Relaxed surfaces of Mn3Sn2Ge (P6/mmm)

Miller indices refer to the conventional cell with roughly a = 5.2 Å, c = 4.5 Å. A slab's termination, or an adsorbate's site, needn't be the most stable one. Unless it was free, the lattice is the bulk crystal's, which may come from another functional.

A (0001) slab (3 Ge, 9 Mn and 6 Sn atoms, net moment 26.4 μB), relaxed in r2SCAN with the first 6 atoms held:
18
Lattice="5.199 0 0 -2.5995 4.5024 0 0 0 25.8272" pbc="T T F"
Ge 0 0 11.759
Mn 2.599 0 11.759
Mn -1.3 2.251 11.759
Mn 1.3 2.251 11.759
Sn 2.599 1.501 14.068
Sn 0 3.002 14.068
Ge 0 0 6.675
Mn 2.599 0 6.986
Mn -1.3 2.251 6.986
Mn 1.3 2.251 6.986
Sn 2.599 1.501 9.453
Sn 0 3.002 9.453
Ge 0 0 16.432
Mn 2.599 0 16.383
Mn -1.3 2.251 16.383
Mn 1.3 2.251 16.383
Sn 2.599 1.501 18.78
Sn 0 3.002 18.78

A (10-10) slab (6 Ge, 18 Mn and 12 Sn atoms, net moment 53.4 μB), relaxed in r2SCAN:
36
Lattice="5.199 0 0 0 9.2378 0 0 0 27.7873" pbc="T T F"
Mn 2.599 0 7.004
Ge 0 0 7.217
Sn 2.599 2.35 8.318
Sn 2.599 6.888 8.318
Mn 1.34 4.619 9.341
Mn 3.859 4.619 9.341
Mn 1.314 0 9.398
Mn 3.885 0 9.398
Sn 0 2.309 10.037
Sn 0 6.929 10.037
Mn 0 0 11.637
Ge 2.599 0 11.64
Mn 0 4.619 11.669
Ge 2.599 4.619 11.688
Sn 0 2.311 13.111
Sn 0 6.927 13.111
Mn 1.297 0 13.866
Mn 3.902 0 13.866
Mn 1.303 4.619 13.921
Mn 3.896 4.619 13.921
Sn 2.599 2.308 14.676
Sn 2.599 6.93 14.676
Ge 0 0 16.1
Mn 2.599 0 16.119
Ge 0 4.619 16.147
Mn 2.599 4.619 16.15
Sn 2.599 2.31 17.75
Sn 2.599 6.928 17.75
Mn 1.26 0 18.446
Mn 3.939 0 18.446
Mn 1.285 4.619 18.389
Mn 3.914 4.619 18.389
Sn 0 2.269 19.47
Sn 0 6.969 19.47
Ge 2.599 4.619 20.57
Mn 0 4.619 20.784

A (30-31) slab (8 Ge, 24 Mn and 16 Sn atoms, net moment 80.3 μB), relaxed in r2SCAN:
48
Lattice="5.199 0 0 2.5995 14.5698 0 0 0 25.6988" pbc="T T F"
Sn 1.29 1.23 7.163
Mn 2.507 13.244 7.625
Ge 5.101 13.361 7.894
Sn 5.057 5.75 8.116
Sn 2.494 10.579 8.15
Mn 3.772 8.117 8.514
Mn 6.412 8.092 8.503
Mn 5.078 3.135 8.958
Ge 2.499 2.687 9.179
Mn 2.455 5.252 9.337
Sn 5.082 0.439 9.821
Sn 5.12 10.124 9.844
Mn 3.781 12.496 9.946
Mn 6.413 12.536 9.973
Mn 5.094 7.442 10.721
Ge 2.496 7.478 10.723
Sn 5.074 4.781 11.268
Mn 1.172 2.349 11.399
Mn 3.805 2.316 11.386
Sn 5.06 14.475 11.401
Mn 5.103 11.781 12.139
Ge 2.491 11.777 12.156
Mn 6.388 6.691 12.845
Sn 5.095 9.143 12.843
Sn 2.496 4.253 12.858
Mn 3.789 6.706 12.855
Ge 5.091 1.62 13.544
Mn 2.503 1.616 13.56
Mn 3.772 11.049 14.3
Mn 6.405 11.081 14.314
Sn 5.06 13.493 14.297
Sn 2.478 8.616 14.432
Ge 5.094 5.918 14.977
Mn 2.494 5.956 14.979
Mn 3.815 0.861 15.725
Mn 1.182 0.901 15.752
Sn 2.518 3.273 15.855
Sn 2.485 12.959 15.878
Mn 5.062 8.145 16.362
Ge 5.1 10.71 16.52
Mn 2.481 10.264 16.742
Mn 1.171 5.283 17.186
Mn 3.811 5.302 17.196
Sn 5.094 2.817 17.545
Sn 2.467 7.648 17.584
Ge 2.503 0.037 17.802
Mn 5.109 0.154 18.071
Sn 3.893 12.167 18.537

A (20-21) slab (6 Ge, 18 Mn and 12 Sn atoms, net moment 54.2 μB), relaxed in r2SCAN:
36
Lattice="5.199 0 0 2.5995 10.2766 0 0 0 25.0728" pbc="T T F"
Sn 5.198 0.821 6.985
Mn 2.598 8.392 7.259
Mn 1.32 3.185 7.461
Mn 3.88 3.187 7.459
Sn 2.599 5.678 7.492
Ge 5.198 8.216 7.527
Sn 5.199 5.005 9.067
Ge 2.599 2.152 9.517
Mn 5.198 2.19 9.54
Mn 3.881 7.345 9.498
Mn 6.517 7.346 9.499
Sn 2.599 9.776 9.745
Sn 5.199 9.083 11.178
Ge 2.6 6.344 11.517
Mn 5.199 6.344 11.5
Mn 1.306 1.186 11.562
Mn 3.893 1.187 11.562
Sn 5.199 3.618 11.834
Sn 2.599 2.92 13.239
Mn 3.906 5.352 13.511
Mn 6.493 5.352 13.511
Mn 2.599 0.194 13.573
Ge 5.199 0.194 13.556
Sn 5.199 7.732 13.895
Sn 2.6 7.038 15.327
Mn 2.6 4.348 15.533
Ge 5.199 4.386 15.555
Mn 3.881 9.469 15.574
Mn 6.517 9.469 15.574
Sn 2.599 1.533 16.005
Ge 5.2 8.599 17.546
Sn 5.2 0.86 17.581
Mn 1.28 3.353 17.612
Mn 3.919 3.351 17.614
Mn 2.601 8.423 17.814
Sn 2.6 5.717 18.087
